Relaxed surfaces of InAuO2 (P63/mmc)

Miller indices refer to the conventional cell with roughly a = 3.3 Å, c = 12.2 Å. A slab's termination, or an adsorbate's site, needn't be the most stable one. Unless it was free, the lattice is the bulk crystal's, which may come from another functional.

A (10-10) slab (8 Au, 8 In and 16 O atoms), relaxed in r2SCAN:
32
Lattice="3.3195 0 0 0 12.3649 0 0 0 24.8809" pbc="T T F"
O 0 7.224 7.194
O 0 11.324 7.194
Au 0 9.274 7.264
In 1.66 6.389 8.135
In 1.66 12.159 8.135
O 0 1.034 9
Au 0 3.091 9.047
O 0 5.149 9
O 1.66 7.219 10.118
O 1.66 11.328 10.118
Au 1.66 9.274 10.151
In 0 0.06 10.995
In 0 6.122 10.995
O 1.66 1.048 11.973
Au 1.66 3.091 11.988
O 1.66 5.134 11.973
O 0 7.231 12.908
Au 0 9.274 12.893
O 0 11.316 12.908
In 1.66 6.243 13.886
In 1.66 12.305 13.886
Au 0 3.091 14.73
O 0 1.036 14.763
O 0 5.146 14.763
Au 1.66 9.274 15.834
O 1.66 7.216 15.881
O 1.66 11.331 15.881
In 0 0.206 16.746
In 0 5.976 16.746
Au 1.66 3.091 17.617
O 1.66 1.041 17.687
O 1.66 5.141 17.687

A (21-30) slab (20 Au, 20 In and 40 O atoms), relaxed in r2SCAN:
80
Lattice="8.7826 0 0 0 12.3649 0 0 0 24.8435" pbc="T T F"
O 0.747 7.213 7.188
O 0.747 11.334 7.188
Au 0.808 9.274 7.276
In 2.428 0.004 7.688
In 2.428 6.179 7.688
O 4.14 1.059 7.844
O 4.14 5.124 7.844
Au 4.023 3.091 7.906
O 6.312 7.246 8.28
O 6.312 11.301 8.28
Au 6.341 9.274 8.356
In 8.157 6.449 8.669
In 8.157 12.098 8.669
O 1.097 1.039 9.015
O 1.097 5.143 9.015
Au 1.082 3.091 9.068
O 3.137 7.232 9.403
Au 3.132 9.274 9.433
O 3.137 11.315 9.403
In 5.043 0.035 9.578
In 5.043 6.148 9.578
O 6.93 1.041 10.005
Au 6.942 3.091 10.027
O 6.93 5.141 10.005
O 0.04 7.238 10.543
O 0.04 11.309 10.543
Au 0.048 9.274 10.592
In 1.897 0.05 10.832
In 1.897 6.132 10.832
O 3.798 1.043 11.119
Au 3.808 3.091 11.134
O 3.798 5.14 11.119
O 5.652 7.214 11.474
Au 5.661 9.274 11.486
O 5.652 11.333 11.474
In 7.493 0.035 11.898
In 7.493 6.148 11.898
O 0.608 1.048 12.25
O 0.608 5.134 12.25
Au 0.606 3.091 12.265
O 2.528 7.23 12.594
Au 2.531 9.274 12.579
O 2.528 11.317 12.594
In 4.426 6.217 12.945
In 4.426 12.33 12.945
O 6.267 1.032 13.37
Au 6.258 3.091 13.358
O 6.267 5.151 13.37
O 8.122 7.225 13.725
Au 8.112 9.274 13.71
O 8.122 11.322 13.725
In 1.24 6.233 14.012
In 1.24 12.314 14.012
O 3.097 1.056 14.3
Au 3.089 3.091 14.251
O 3.097 5.127 14.3
O 4.989 7.224 14.838
Au 4.978 9.274 14.817
O 4.989 11.324 14.838
In 6.876 6.217 15.265
In 6.876 12.33 15.265
O 0 1.05 15.441
Au 0.005 3.091 15.41
O 0 5.132 15.441
O 2.039 7.222 15.829
Au 2.055 9.274 15.776
O 2.039 11.326 15.829
In 3.762 0.267 16.174
In 3.762 5.916 16.174
Au 5.579 3.091 16.487
O 5.607 1.064 16.564
O 5.607 5.119 16.564
Au 7.896 9.274 16.938
O 7.779 7.241 16.999
O 7.779 11.306 16.999
In 0.709 6.186 17.155
In 0.709 12.361 17.155
Au 2.328 3.091 17.568
O 2.389 1.031 17.655
O 2.389 5.152 17.655

A (10-10) slab (12 Au, 12 In and 24 O atoms), relaxed in r2SCAN with the first 16 atoms held:
48
Lattice="3.3195 0 0 0 12.3649 0 0 0 30.6305" pbc="T T F"
O 0 7.224 12.92
Au 0 9.274 12.92
O 0 11.324 12.92
In 1.66 0 13.878
In 1.66 6.182 13.878
O 0 1.041 14.836
Au 0 3.091 14.836
O 0 5.141 14.836
O 1.66 7.224 15.794
Au 1.66 9.274 15.794
O 1.66 11.324 15.794
In 0 0 16.753
In 0 6.182 16.753
O 1.66 1.041 17.711
Au 1.66 3.091 17.711
O 1.66 5.141 17.711
O 0 7.222 7.196
O 0 11.325 7.196
Au 0 9.274 7.266
In 1.66 6.387 8.137
In 1.66 12.161 8.137
O 0 1.033 9.01
O 0 5.15 9.01
Au 0 3.091 9.055
O 1.66 7.222 10.117
O 1.66 11.326 10.117
Au 1.66 9.274 10.158
In 0 0.042 10.999
In 0 6.141 10.999
O 1.66 1.055 11.964
Au 1.66 3.091 11.979
O 1.66 5.127 11.964
O 0 7.238 18.666
Au 0 9.274 18.652
O 0 11.31 18.666
In 1.66 6.224 19.631
In 1.66 12.323 19.631
O 0 1.039 20.514
Au 0 3.091 20.472
O 0 5.143 20.514
O 1.66 7.215 21.62
Au 1.66 9.274 21.575
O 1.66 11.332 21.62
In 0 0.204 22.494
In 0 5.978 22.494
O 1.66 1.04 23.434
Au 1.66 3.091 23.364
O 1.66 5.143 23.434
